Relaxed point defects in BiSb7Te12 (C2/m)

Each is one defect in a periodic cell, named by the atoms that it adds and removes. Nearby atoms may have rearranged, and its site needn't be the most stable one. Unless it was free, the lattice is the bulk crystal's, which may come from another functional.

Mg in place of one Bi atom (Bi7MgSb56Te96, charge -1), relaxed in r2SCAN+rVV10:
160
Lattice="0 17.1916 0 12.4053 8.5958 -10.3517 -4.9855 0 -20.6891" pbc="T T T"
Te 6.175 15.062 -27.375
Te 6.178 19.336 -27.372
Te 6.228 10.806 -27.325
Te 6.231 23.588 -27.326
Te -0.009 4.31 -24.363
Te -0.019 8.59 -24.356
Te -0.009 12.871 -24.364
Te 7.398 12.881 -24.378
Te 3.71 15.025 -24.373
Te 0.068 17.187 -24.413
Te 7.4 17.182 -24.357
Te 3.709 19.344 -24.375
Te 7.401 21.495 -24.378
Te 3.723 6.514 -24.296
Te 7.363 8.59 -24.298
Te 3.719 10.676 -24.293
Sb -2.508 4.302 -22.706
Sb 1.268 6.454 -22.682
Sb 1.266 10.741 -22.684
Sb 8.63 10.706 -22.706
Sb 4.907 12.839 -22.712
Sb -2.507 12.891 -22.71
Sb 1.247 15.038 -22.687
Sb 8.636 15.019 -22.677
Bi -2.48 17.193 -22.7
Sb 4.948 17.191 -22.659
Sb 1.248 19.347 -22.687
Sb 8.635 19.363 -22.678
Sb 4.909 21.546 -22.72
Sb 8.634 23.677 -22.701
Sb -2.469 8.595 -22.641
Mg 4.957 8.595 -22.619
Te -1.247 2.165 -20.69
Te 2.464 4.299 -20.69
Te -1.268 6.432 -20.692
Te 6.152 6.509 -20.741
Te 2.545 8.594 -20.736
Te 9.908 8.596 -20.7
Te 6.15 10.681 -20.738
Te -1.271 10.761 -20.69
Te 2.465 12.891 -20.691
Te 9.909 12.893 -20.702
Te -1.246 15.026 -20.693
Te 6.169 15.028 -20.703
Te 2.46 17.191 -20.695
Te 9.904 17.193 -20.715
Te 6.167 19.354 -20.704
Te 9.906 21.489 -20.702
Sb 7.407 8.596 -18.771
Sb -3.729 2.16 -18.719
Sb 0.008 4.305 -18.687
Sb -3.737 6.45 -18.718
Sb 3.729 6.443 -18.74
Bi 0.008 8.596 -18.728
Sb -3.74 10.741 -18.723
Sb 3.728 10.745 -18.74
Sb 0.009 12.887 -18.686
Sb 7.439 12.878 -18.729
Sb -3.728 15.032 -18.722
Sb 3.691 15.041 -18.716
Sb -0.04 17.191 -18.742
Bi 7.403 17.192 -18.712
Sb 3.69 19.339 -18.716
Sb 7.434 21.503 -18.725
Te -2.493 4.297 -17.021
Te 1.284 6.399 -16.986
Te -2.558 8.604 -17.003
Te 4.969 8.602 -17.038
Te 8.661 10.741 -17.042
Te 1.278 10.805 -16.985
Te -2.492 12.906 -17.026
Te 4.959 12.886 -17.044
Te 8.714 14.972 -17.009
Te 1.217 15.058 -17.019
Te -2.494 17.199 -17.034
Te 4.868 17.196 -16.981
Te 1.217 19.339 -17.02
Te 8.71 19.419 -17.001
Te 4.96 21.507 -17.04
Te 8.658 23.652 -17.043
Te -1.315 6.378 -14.076
Te 2.549 8.592 -14.07
Te -1.318 10.801 -14.073
Te 6.144 14.977 -14.075
Te 10.008 17.188 -14.079
Te 6.142 19.394 -14.079
Te -1.27 2.124 -14.028
Te 2.455 4.285 -14.024
Te 6.199 6.448 -14.028
Te 9.903 8.587 -14.013
Te 6.199 10.731 -14.031
Te 2.454 12.896 -14.023
Te 9.913 12.883 -14.03
Te -1.272 15.056 -14.028
Te 2.445 17.185 -14.012
Te 9.913 21.489 -14.03
Sb -0.054 4.291 -12.37
Bi -0.007 8.597 -12.361
Sb -0.058 12.9 -12.369
Sb 7.415 12.897 -12.368
Bi 7.456 17.193 -12.366
Sb 7.413 21.484 -12.366
Sb 3.722 6.448 -12.338
Sb 7.449 8.597 -12.302
Sb 3.722 10.747 -12.337
Sb 11.155 10.76 -12.331
Sb 3.693 15.034 -12.328
Sb 11.187 15.045 -12.348
Sb -0.015 17.192 -12.306
Sb 11.188 19.343 -12.348
Sb 3.696 19.35 -12.328
Sb 11.154 23.624 -12.332
Te 1.217 2.164 -10.358
Te 1.239 6.431 -10.361
Te 4.956 8.597 -10.359
Te 1.238 10.762 -10.358
Te 8.671 10.762 -10.362
Te 4.957 12.894 -10.358
Te 1.216 15.027 -10.358
Te 8.698 15.027 -10.361
Te 4.961 17.191 -10.358
Te 8.697 19.358 -10.359
Te 4.957 21.488 -10.359
Te 8.671 23.621 -10.363
Sb -1.273 2.151 -8.37
Sb -1.256 6.43 -8.394
Sb 6.185 6.446 -8.366
Sb 2.448 8.596 -8.412
Bi 9.911 8.594 -8.353
Sb 6.187 10.744 -8.364
Sb -1.258 10.761 -8.389
Sb -1.275 15.039 -8.369
Sb 6.225 15.023 -8.38
Bi 2.46 17.192 -8.352
Sb 9.925 17.193 -8.414
Sb 6.222 19.358 -8.376
Sb 2.492 4.297 -8.346
Sb 2.494 12.897 -8.346
Sb 9.956 12.892 -8.343
Sb 9.957 21.493 -8.345
Te -0.003 4.317 -6.688
Te 3.709 6.463 -6.683
Te 0.005 8.603 -6.706
Te 3.711 10.741 -6.682
Te -0.003 12.889 -6.686
Te 7.461 12.898 -6.678
Te 7.469 17.199 -6.702
Te 7.457 21.496 -6.685
Te 7.363 8.599 -6.636
Te 3.77 14.987 -6.64
Te -0.091 17.198 -6.64
Te 3.766 19.409 -6.637
Te 1.198 2.206 -3.721
Te 1.258 6.453 -3.68
Te 1.26 10.726 -3.682
Te 1.198 14.976 -3.724
Te 0.004 4.298 -0.013
Te 0.007 8.596 -0.014
Te 0.005 12.895 -0.014
Te 0.002 17.192 -0.01

Zn in place of one Bi atom (Bi7Sb56Te96Zn, charge -1), relaxed in r2SCAN+rVV10:
160
Lattice="0 17.1916 0 12.4053 8.5958 -10.3517 -4.9855 0 -20.6891" pbc="T T T"
Te 6.161 15.057 -27.367
Te 6.165 19.336 -27.366
Te 6.221 10.811 -27.336
Te 6.225 23.58 -27.337
Te 3.664 6.418 -24.367
Te 7.448 8.594 -24.359
Te 3.663 10.77 -24.364
Te 7.405 12.888 -24.363
Te 3.721 15.018 -24.36
Te 0.076 17.189 -24.414
Te 7.406 17.187 -24.367
Te 3.722 19.36 -24.363
Te 7.409 21.491 -24.366
Te -0.003 4.325 -24.35
Te -0.029 8.592 -24.339
Te -0.006 12.865 -24.349
Zn 4.929 8.594 -23.652
Sb -2.512 4.297 -22.703
Sb -2.51 12.899 -22.707
Sb 4.937 12.86 -22.652
Sb 1.248 15.04 -22.683
Sb 8.644 15.033 -22.678
Bi -2.476 17.194 -22.697
Sb 4.946 17.193 -22.663
Sb 1.249 19.351 -22.685
Sb 8.645 19.354 -22.676
Sb 4.948 21.526 -22.659
Sb 1.23 6.473 -22.623
Sb -2.49 8.599 -22.637
Sb 1.23 10.725 -22.625
Sb 8.627 10.744 -22.648
Sb 8.633 23.641 -22.646
Te -1.246 2.168 -20.687
Te 2.462 4.3 -20.68
Te -1.279 6.429 -20.694
Te 6.161 6.493 -20.711
Te 2.553 8.595 -20.726
Te 9.905 8.597 -20.695
Te 6.161 10.705 -20.703
Te -1.277 10.766 -20.692
Te 2.46 12.894 -20.681
Te -1.247 15.026 -20.69
Te 6.17 15.032 -20.716
Te 2.467 17.193 -20.698
Te 9.906 17.195 -20.71
Te 6.167 19.351 -20.716
Bi 0.07 8.597 -18.781
Sb 7.411 8.598 -18.756
Sb 7.396 12.812 -18.816
Sb -0.029 17.191 -18.751
Sb 7.389 21.57 -18.815
Sb -3.727 2.168 -18.734
Sb 0.006 4.306 -18.675
Sb 3.719 6.439 -18.73
Sb -3.747 6.467 -18.69
Sb -3.75 10.724 -18.694
Sb 3.721 10.752 -18.729
Sb 0.001 12.889 -18.673
Sb -3.729 15.027 -18.736
Sb 3.699 15.044 -18.712
Bi 7.438 17.192 -18.662
Sb 3.699 19.337 -18.712
Te -2.499 4.297 -17.016
Te 1.279 6.398 -16.977
Te -2.561 8.602 -16.998
Te 4.965 8.602 -17.033
Te 8.648 10.746 -17.045
Te 1.276 10.802 -16.979
Te -2.502 12.904 -17.018
Te 4.961 12.884 -17.048
Te 8.707 14.957 -17.009
Te 1.217 15.056 -17.016
Te -2.49 17.2 -17.049
Te 4.867 17.195 -16.969
Te 1.219 19.338 -17.017
Te 8.701 19.435 -17.007
Te 4.964 21.509 -17.045
Te 8.644 23.644 -17.047
Te -1.304 6.384 -14.079
Te 2.56 8.596 -14.07
Te -1.31 10.8 -14.078
Te 6.152 14.98 -14.082
Te 10.017 17.191 -14.077
Te 6.146 19.396 -14.086
Te -1.28 2.127 -14.014
Te 2.465 4.288 -14.031
Te 6.206 6.45 -14.035
Te 9.913 8.59 -14.019
Te 6.207 10.736 -14.039
Te 2.464 12.897 -14.032
Te 9.92 12.889 -14.035
Te -1.28 15.06 -14.018
Te 2.443 17.188 -14.014
Te 9.919 21.491 -14.034
Sb -0.045 4.293 -12.375
Bi 0.004 8.598 -12.354
Sb -0.049 12.901 -12.376
Sb 7.418 12.897 -12.374
Bi 7.455 17.194 -12.369
Sb 7.412 21.487 -12.371
Sb 3.721 6.449 -12.333
Sb 7.454 8.598 -12.315
Sb 3.723 10.749 -12.333
Sb 11.156 10.764 -12.328
Sb 3.691 15.035 -12.33
Sb 11.182 15.046 -12.344
Sb -0.02 17.193 -12.302
Sb 11.181 19.346 -12.345
Sb 3.694 19.351 -12.329
Sb 11.157 23.624 -12.329
Te 1.219 2.166 -10.359
Te -2.493 4.298 -10.36
Te 1.246 6.432 -10.366
Te 4.96 8.598 -10.365
Te 1.245 10.766 -10.364
Te 8.668 10.761 -10.365
Te -2.493 12.895 -10.364
Te 4.958 12.898 -10.359
Te 1.218 15.024 -10.361
Te 8.692 15.032 -10.359
Te 4.956 17.19 -10.363
Te 8.694 19.358 -10.357
Te 4.956 21.487 -10.361
Te 8.667 23.622 -10.367
Sb -1.279 2.152 -8.363
Sb 2.485 4.299 -8.352
Sb -1.273 6.435 -8.362
Sb 6.18 6.444 -8.375
Sb 2.45 8.597 -8.423
Bi 9.908 8.596 -8.364
Sb 6.181 10.743 -8.374
Sb -1.272 10.757 -8.356
Sb 2.49 12.896 -8.353
Sb 9.947 12.896 -8.355
Sb -1.28 15.039 -8.362
Sb 6.213 15.027 -8.388
Bi 2.457 17.192 -8.356
Sb 9.908 17.192 -8.412
Sb 6.21 19.354 -8.383
Sb 9.949 21.49 -8.358
Te -0.01 4.313 -6.679
Te 3.702 6.462 -6.687
Te 0.008 8.603 -6.699
Te 3.703 10.738 -6.686
Te -0.008 12.894 -6.676
Te 7.444 12.903 -6.69
Te 7.455 17.199 -6.699
Te 7.44 21.486 -6.693
Te 7.351 8.598 -6.643
Te 3.763 14.984 -6.64
Te -0.1 17.196 -6.636
Te 3.757 19.408 -6.637
Te 1.201 2.205 -3.724
Te 1.258 6.454 -3.681
Te 1.258 10.734 -3.682
Te 1.203 14.983 -3.727
Te 0.002 0.003 -0.01
Te 0 4.299 -0.013
Te 0 8.597 -0.004
Te -0.001 12.897 -0.01

P in place of one Te atom (Bi4PSb28Te47, charge +1), relaxed in r2SCAN+rVV10:
80
Lattice="-2.4927 8.5958 -10.3445 -2.4927 -8.5958 -10.3445 -14.898 0 0.0072" pbc="T T T"
Bi -7.52 -0.031 -18.764
Sb -14.918 -0.003 -18.726
Te -6.189 -2.179 -16.973
Te -13.686 -2.145 -17.042
Te -17.396 -0.011 -17.037
Te -10.046 -0.016 -16.991
Te -13.677 2.154 -17.031
Te -6.164 2.05 -16.924
Te -5.192 4.686 -14.574
Te -8.76 2.183 -14.093
Te -12.415 -4.287 -14.006
Te -4.958 -4.305 -14.032
Te -16.11 -2.157 -14.034
Te -8.744 -2.185 -14.039
Te -12.407 -0.019 -14.013
Te -4.857 -0.045 -14.026
Te -16.122 2.123 -14.007
Te -12.434 4.3 -13.992
Sb -7.543 4.386 -12.624
Sb -3.807 6.542 -12.541
Sb -11.161 -6.433 -12.368
Sb -7.473 -4.239 -12.358
Sb -3.711 -6.378 -12.274
Sb -14.938 -4.313 -12.32
Sb -3.696 -2.222 -12.34
Bi -7.439 -0.068 -12.284
Sb -14.845 -0.045 -12.318
Sb -3.613 1.992 -12.302
Sb -11.19 2.154 -12.329
Sb -14.95 4.309 -12.315
Sb -11.185 6.455 -12.337
Sb -11.255 -2.159 -12.246
Te -2.527 0.048 -10.442
Te -13.677 2.152 -10.351
Te -9.861 4.281 -10.401
Te -6.232 6.414 -10.386
Te -2.521 8.528 -10.419
Te -9.928 -8.57 -10.337
Te -13.667 -6.44 -10.349
Te -6.203 -6.38 -10.349
Te -17.381 -4.297 -10.334
Te -9.933 -4.297 -10.336
Te -13.743 -2.157 -10.348
Te -6.188 -2.179 -10.343
Te -9.963 -0.003 -10.315
Te -2.501 4.296 -10.324
Te -13.656 6.438 -10.344
Te -6.154 2.065 -10.2
Sb -16.109 -6.495 -8.408
Sb -8.659 -6.431 -8.351
Sb -12.35 -4.292 -8.375
Sb -8.644 -2.174 -8.395
Sb -5.067 0.108 -8.363
Sb -16.187 2.206 -8.406
Sb -12.396 4.291 -8.375
Sb -16.145 6.399 -8.397
Sb -8.7 6.467 -8.41
Bi -12.491 -0.035 -8.32
Sb -8.739 2.176 -8.338
Sb -4.975 4.36 -8.311
Sb -4.744 -4.235 -7.909
Sb -16.346 -2.274 -7.873
Te -7.476 0.017 -6.668
Te -3.776 2.189 -6.681
Te -14.904 4.294 -6.701
Te -7.494 4.311 -6.668
Te -14.865 -4.409 -6.627
Te -7.43 -4.286 -6.618
Te -11.134 -2.237 -6.642
Te -15.041 -0.027 -6.551
Te -11.191 2.206 -6.623
P -3.547 -2.52 -6.262
Te -13.68 -2.196 -3.748
Te -6.256 -2.059 -3.721
Te -9.829 0.002 -3.736
Te -2.512 0.116 -3.694
Te -13.684 2.224 -3.722
Te -6.185 2.17 -3.67
Bi -12.405 0.011 -2.026
Sb -4.932 0.12 -1.857

P in place of one Te atom (Bi4PSb28Te47, charge -1), relaxed in r2SCAN+rVV10:
80
Lattice="-2.4927 8.5958 -10.3445 -2.4927 -8.5958 -10.3445 -14.898 0 0.0072" pbc="T T T"
Sb -14.936 0.001 -18.736
Bi -7.476 -0.004 -18.686
Te -6.188 -2.218 -16.957
Te -13.709 -2.148 -17.007
Te -17.401 -0.004 -17.025
Te -10.061 -0.006 -16.971
Te -13.711 2.145 -17.007
Te -6.184 2.204 -16.963
Te -8.739 -2.195 -14.072
Te -8.736 2.202 -14.078
Te -12.417 -4.28 -14.02
Te -16.156 -2.115 -13.959
Te -4.845 0.002 -14.003
Te -16.157 2.12 -13.957
Te -12.416 4.286 -14.018
Te -4.92 -4.216 -13.942
Te -12.521 0.001 -13.94
Te -4.924 4.222 -13.945
Sb -14.937 -4.299 -12.36
Sb -7.469 -4.285 -12.359
Bi -7.448 0.001 -12.356
Sb -14.938 4.298 -12.359
Sb -7.465 4.281 -12.366
Sb -11.156 -6.434 -12.325
Sb -3.747 -6.421 -12.321
Sb -11.214 -2.142 -12.328
Sb -11.212 2.137 -12.332
Sb -11.156 6.43 -12.32
Sb -3.755 6.411 -12.331
Sb -3.657 -2.029 -12.156
Sb -15.047 -0.001 -12.121
Sb -3.644 2.01 -12.137
Te -6.234 6.43 -10.351
Te -13.648 -6.432 -10.336
Te -6.233 -6.433 -10.349
Te -17.389 -4.311 -10.341
Te -9.94 -4.299 -10.345
Te -13.666 -2.168 -10.346
Te -6.218 -2.171 -10.343
Te -9.941 -0.001 -10.342
P -2.492 0.007 -10.333
Te -13.662 2.168 -10.348
Te -6.215 2.167 -10.34
Te -17.39 4.312 -10.342
Te -9.941 4.296 -10.344
Te -13.647 6.431 -10.335
Sb -4.827 -0.004 -8.576
Sb -16.243 1.999 -8.57
Sb -16.236 -2.012 -8.545
Sb -16.127 -6.415 -8.362
Sb -8.723 -6.435 -8.364
Sb -8.667 -2.135 -8.351
Sb -8.667 2.138 -8.354
Sb -16.123 6.405 -8.35
Sb -8.726 6.432 -8.364
Sb -12.42 -4.282 -8.319
Sb -4.942 -4.301 -8.324
Bi -12.436 0 -8.326
Sb -12.421 4.283 -8.317
Sb -4.942 4.294 -8.322
Te -7.463 -4.287 -6.668
Te -14.957 -4.226 -6.742
Te -3.723 -2.122 -6.729
Te -15.039 -0.004 -6.688
Te -7.366 -0.001 -6.743
Te -3.723 2.107 -6.733
Te -14.955 4.222 -6.737
Te -7.464 4.279 -6.665
Te -11.145 -2.203 -6.607
Te -11.144 2.195 -6.61
Te -13.696 -2.211 -3.724
Te -6.169 -2.143 -3.677
Te -9.819 0.002 -3.714
Te -2.479 0.005 -3.659
Te -6.171 2.149 -3.678
Te -13.694 2.216 -3.726
Bi -12.404 -0.001 -2.003
Sb -4.945 -0.002 -1.947
Te -14.897 0 0.003
Te -7.448 -0.001 0.002

Cu in place of one Sb atom (Bi8CuSb55Te96, charge -2), relaxed in r2SCAN+rVV10:
160
Lattice="0 17.1916 0 12.4053 8.5958 -10.3517 -4.9855 0 -20.6891" pbc="T T T"
Te 7.42 21.485 -31.027
Sb 5.007 12.922 -29
Te 6.167 15.044 -27.366
Te 6.246 10.821 -27.3
Te 6.186 19.309 -27.334
Te 6.24 23.584 -27.314
Te 3.645 6.383 -24.409
Te 7.514 8.589 -24.405
Te 3.641 10.795 -24.418
Te -0.036 12.881 -24.357
Te 7.422 12.894 -24.365
Te 0.057 17.186 -24.407
Te 3.708 19.33 -24.37
Te 7.428 21.481 -24.365
Te -0.039 4.308 -24.348
Te -0.048 8.581 -24.335
Te 3.695 15.042 -24.349
Te 7.414 17.184 -24.348
Sb -2.542 4.299 -22.678
Bi 4.916 8.571 -22.705
Sb 1.187 10.746 -22.658
Sb 8.673 10.736 -22.672
Sb -2.545 12.896 -22.691
Sb 4.911 12.876 -22.695
Sb 1.231 15.044 -22.668
Sb 8.65 15.031 -22.662
Bi -2.505 17.189 -22.687
Sb 1.226 19.35 -22.682
Sb 8.646 19.361 -22.662
Sb 4.885 21.523 -22.709
Sb 8.673 23.636 -22.677
Sb 1.096 6.435 -22.57
Sb -2.502 8.584 -22.618
Sb 4.949 17.198 -22.63
Te -1.249 2.164 -20.691
Te -4.96 4.333 -20.686
Te 2.462 4.298 -20.702
Te -1.319 6.426 -20.7
Te -4.963 8.552 -20.679
Te 2.451 8.596 -20.69
Te 9.906 8.594 -20.683
Te -1.281 10.755 -20.694
Te 6.197 10.757 -20.687
Te 2.455 12.889 -20.691
Te 9.908 12.893 -20.685
Te -1.256 15.026 -20.682
Te 6.172 15.023 -20.698
Te -4.984 17.185 -20.682
Te 2.459 17.191 -20.693
Te 9.91 17.187 -20.686
Te 6.175 19.353 -20.694
Te 9.904 21.484 -20.685
Te 6.19 23.62 -20.688
Sb -3.719 2.21 -18.707
Sb -0.061 4.319 -18.661
Sb 3.692 6.434 -18.724
Bi -0.111 8.57 -18.666
Sb 7.404 8.593 -18.742
Sb -3.758 10.678 -18.666
Sb 3.697 10.746 -18.721
Sb -0.018 12.882 -18.68
Sb 7.442 12.89 -18.684
Sb -3.729 15.026 -18.713
Sb 3.677 15.04 -18.707
Sb -0.047 17.19 -18.74
Bi 7.403 17.194 -18.69
Sb 3.667 19.343 -18.71
Sb 7.438 21.483 -18.675
Cu -3.778 6.414 -17.534
Te -2.499 4.3 -17.033
Te 1.25 6.388 -16.956
Te -2.599 8.581 -16.965
Te 4.943 8.595 -17.032
Te 8.654 10.736 -17.01
Te 1.248 10.786 -16.982
Te -2.502 12.887 -17.013
Te 4.937 12.888 -17.021
Te 1.206 15.05 -17.015
Te 8.71 14.985 -16.968
Te -2.494 17.207 -17.038
Te 4.848 17.196 -16.975
Te 1.198 19.351 -17.025
Te 8.707 19.401 -16.962
Te 4.931 21.5 -17.018
Te 8.642 23.651 -17.01
Te -1.299 6.382 -14.064
Te 2.561 8.592 -14.05
Te 6.151 14.981 -14.057
Te 6.149 19.393 -14.061
Te -1.237 2.127 -14.004
Te 2.468 4.283 -14.007
Te 6.2 6.446 -14.013
Te 9.911 8.601 -13.985
Te 6.206 10.734 -14.018
Te -1.29 10.807 -14.047
Te 2.47 12.89 -14.003
Te 9.925 12.886 -13.996
Te -1.244 15.045 -14.006
Te 2.457 17.185 -13.987
Te 10.023 17.181 -14.042
Te 9.921 21.463 -13.999
Sb 7.432 12.891 -12.355
Sb 7.466 21.474 -12.362
Sb -0.031 4.3 -12.349
Sb 3.756 6.444 -12.318
Bi 0.006 8.593 -12.34
Sb 7.498 8.603 -12.303
Sb 3.741 10.739 -12.319
Sb -0.039 12.884 -12.343
Sb 3.702 15.03 -12.307
Sb 11.187 15.041 -12.306
Sb -0.005 17.196 -12.277
Bi 7.471 17.196 -12.343
Sb 3.711 19.355 -12.303
Sb 11.132 23.617 -12.337
Sb 11.197 10.835 -12.213
Sb 11.232 19.246 -12.214
Te 1.214 2.167 -10.332
Te 4.949 4.296 -10.326
Te 1.234 6.428 -10.33
Te 4.95 8.587 -10.33
Te 1.238 10.757 -10.325
Te 8.66 10.755 -10.343
Te 4.952 12.891 -10.333
Te 1.22 15.026 -10.326
Te 8.697 15.022 -10.339
Te 4.954 17.193 -10.333
Te 8.688 19.356 -10.33
Te 8.673 23.617 -10.335
Sb -1.241 6.431 -8.363
Sb 6.188 6.442 -8.356
Sb 2.47 8.589 -8.398
Sb -1.242 10.746 -8.36
Sb 6.195 10.746 -8.354
Sb 6.224 15.028 -8.37
Sb 9.961 17.142 -8.372
Sb 6.232 19.343 -8.359
Sb -1.272 2.15 -8.349
Sb 2.503 4.294 -8.335
Bi 9.928 8.603 -8.346
Sb 2.498 12.895 -8.33
Sb -1.276 15.037 -8.345
Bi 2.459 17.19 -8.334
Sb 9.97 21.478 -8.335
Te -0.011 4.305 -6.66
Te 3.707 6.456 -6.66
Te 0 8.596 -6.677
Te 3.708 10.735 -6.663
Te -0.012 12.885 -6.658
Te 7.459 12.902 -6.677
Te 7.471 17.188 -6.684
Te 7.457 21.485 -6.663
Te 7.365 8.6 -6.625
Te 3.773 14.986 -6.62
Te -0.107 17.191 -6.617
Te 3.764 19.407 -6.616
Te 1.176 2.209 -3.695
Te 1.237 6.45 -3.674
Te 1.234 10.719 -3.651
Te 1.184 14.977 -3.729

Co in place of one Sb atom (Bi4CoSb27Te48), relaxed in r2SCAN+rVV10:
80
Lattice="-2.4927 8.5958 -10.3445 -2.4927 -8.5958 -10.3445 -14.898 0 0.0072" pbc="T T T"
Te -12.69 -0.003 -20.563
Co -14.918 0.005 -19.025
Bi -7.464 -0.001 -18.646
Te -13.889 -1.782 -17.384
Te -16.985 -0.006 -17.38
Te -13.892 1.779 -17.365
Te -6.154 -2.187 -16.952
Te -10.066 -0.004 -16.98
Te -6.154 2.18 -16.951
Te -8.726 2.205 -14.051
Te -4.958 -4.29 -13.992
Te -12.437 -4.235 -14.031
Te -8.724 -2.197 -14.049
Te -12.436 -0.001 -13.972
Te -4.825 0.002 -14.042
Te -16.112 2.148 -13.952
Te -12.442 4.24 -14.035
Te -4.958 4.296 -13.997
Te -16.099 -2.148 -13.938
Sb -11.181 -6.44 -12.361
Sb -14.942 -4.29 -12.376
Sb -14.947 4.283 -12.38
Sb -11.189 6.438 -12.358
Sb -3.76 -6.413 -12.281
Sb -7.477 -4.29 -12.331
Sb -11.177 -2.15 -12.31
Sb -3.725 -2.153 -12.27
Bi -7.419 0.002 -12.337
Sb -11.185 2.145 -12.309
Sb -3.724 2.153 -12.275
Sb -7.478 4.288 -12.337
Sb -3.762 6.414 -12.28
Sb -14.846 -0.001 -12.179
Te -9.94 -4.307 -10.353
Te -9.942 4.307 -10.353
Te -6.235 -6.443 -10.348
Te -2.489 -4.304 -10.33
Te -13.679 -2.17 -10.321
Te -6.2 -2.174 -10.32
Te -9.929 0.001 -10.332
Te -2.498 0.001 -10.308
Te -13.675 2.172 -10.322
Te -6.2 2.174 -10.32
Te -2.492 4.302 -10.331
Te -6.237 6.442 -10.346
Te -13.531 -6.681 -10.171
Te -13.522 6.684 -10.175
Sb -16.077 -6.462 -8.386
Sb -8.753 -6.489 -8.383
Sb -12.413 -4.364 -8.368
Sb -4.987 0.004 -8.356
Sb -12.407 4.358 -8.37
Sb -16.076 6.459 -8.387
Sb -8.753 6.49 -8.384
Sb -4.947 -4.336 -8.305
Sb -16.162 -2.156 -8.31
Sb -8.699 -2.186 -8.319
Bi -12.405 0 -8.303
Sb -16.158 2.162 -8.312
Sb -8.7 2.19 -8.322
Sb -4.951 4.339 -8.306
Te -14.896 -4.337 -6.679
Te -7.496 -4.327 -6.654
Te -7.478 -0.001 -6.656
Te -14.894 4.331 -6.68
Te -7.498 4.321 -6.653
Te -11.155 -2.277 -6.604
Te -3.763 -2.162 -6.646
Te -14.998 -0.002 -6.601
Te -3.762 2.158 -6.649
Te -11.149 2.269 -6.603
Te -13.716 -2.217 -3.711
Te -6.199 -2.144 -3.675
Te -9.853 0.003 -3.744
Te -13.71 2.229 -3.716
Te -6.197 2.15 -3.674
Te -2.527 0.005 -3.636
Bi -12.425 0.003 -2.016
Sb -4.955 -0.003 -1.983
Te -0.005 0 -0.002

Co in place of one Sb atom (Bi4CoSb27Te48, charge -2), relaxed in r2SCAN+rVV10:
80
Lattice="-2.4927 8.5958 -10.3445 -2.4927 -8.5958 -10.3445 -14.898 0 0.0072" pbc="T T T"
Te -12.628 -0.005 -20.628
Co -14.982 0.003 -18.936
Bi -7.476 -0.002 -18.664
Te -13.898 -1.759 -17.367
Te -13.898 1.758 -17.35
Te -17.092 -0.006 -17.3
Te -6.184 -2.198 -16.951
Te -10.067 -0.007 -16.991
Te -6.185 2.187 -16.953
Te -8.727 -2.195 -14.068
Te -4.794 0.005 -14.076
Te -8.728 2.204 -14.073
Te -4.966 -4.312 -14.002
Te -12.439 -4.248 -14.008
Te -16.097 -2.162 -13.954
Te -12.434 -0.002 -13.968
Te -16.104 2.162 -13.971
Te -12.449 4.245 -14.024
Te -4.965 4.32 -14.007
Sb -11.211 -6.454 -12.351
Sb -14.955 -4.324 -12.375
Sb -7.493 -4.288 -12.36
Bi -7.396 0.001 -12.381
Sb -14.961 4.315 -12.388
Sb -7.492 4.29 -12.368
Sb -3.813 -6.469 -12.306
Sb -11.194 -2.156 -12.296
Sb -3.708 -2.168 -12.285
Sb -11.194 2.151 -12.3
Sb -3.705 2.167 -12.29
Sb -11.221 6.445 -12.348
Sb -3.812 6.472 -12.308
Sb -14.859 0 -12.19
Te -6.239 -6.443 -10.36
Te -9.948 -4.317 -10.353
Te -9.919 0.001 -10.35
Te -9.949 4.312 -10.357
Te -6.242 6.439 -10.359
Te -2.495 -4.305 -10.331
Te -13.674 -2.174 -10.334
Te -6.204 -2.168 -10.341
Te -2.496 0.003 -10.322
Te -13.67 2.18 -10.338
Te -6.201 2.173 -10.344
Te -2.498 4.305 -10.332
Te -13.541 -6.706 -10.126
Te -13.529 6.704 -10.126
Sb -8.763 -6.486 -8.394
Sb -12.424 -4.397 -8.378
Sb -4.999 0.005 -8.383
Sb -12.415 4.391 -8.38
Sb -8.762 6.487 -8.39
Sb -16.102 -6.469 -8.348
Sb -4.954 -4.317 -8.335
Sb -16.156 -2.165 -8.345
Sb -8.712 -2.175 -8.341
Bi -12.413 0.002 -8.321
Sb -16.152 2.172 -8.348
Sb -8.711 2.179 -8.341
Sb -4.955 4.322 -8.332
Sb -16.098 6.47 -8.345
Te -14.903 -4.338 -6.675
Te -7.515 -4.332 -6.68
Te -3.771 -2.148 -6.665
Te -7.473 -0.001 -6.672
Te -3.767 2.143 -6.666
Te -14.896 4.331 -6.675
Te -7.512 4.322 -6.673
Te -11.159 -2.274 -6.621
Te -14.987 -0.001 -6.634
Te -11.147 2.263 -6.616
Te -13.694 -2.199 -3.723
Te -9.868 0 -3.74
Te -13.683 2.213 -3.724
Te -6.218 -2.128 -3.645
Te -2.527 0.005 -3.62
Te -6.214 2.136 -3.642
Bi -12.443 0.003 -2.017
Sb -5.127 -0.003 -1.816
Te -0.006 -0.001 -0.005
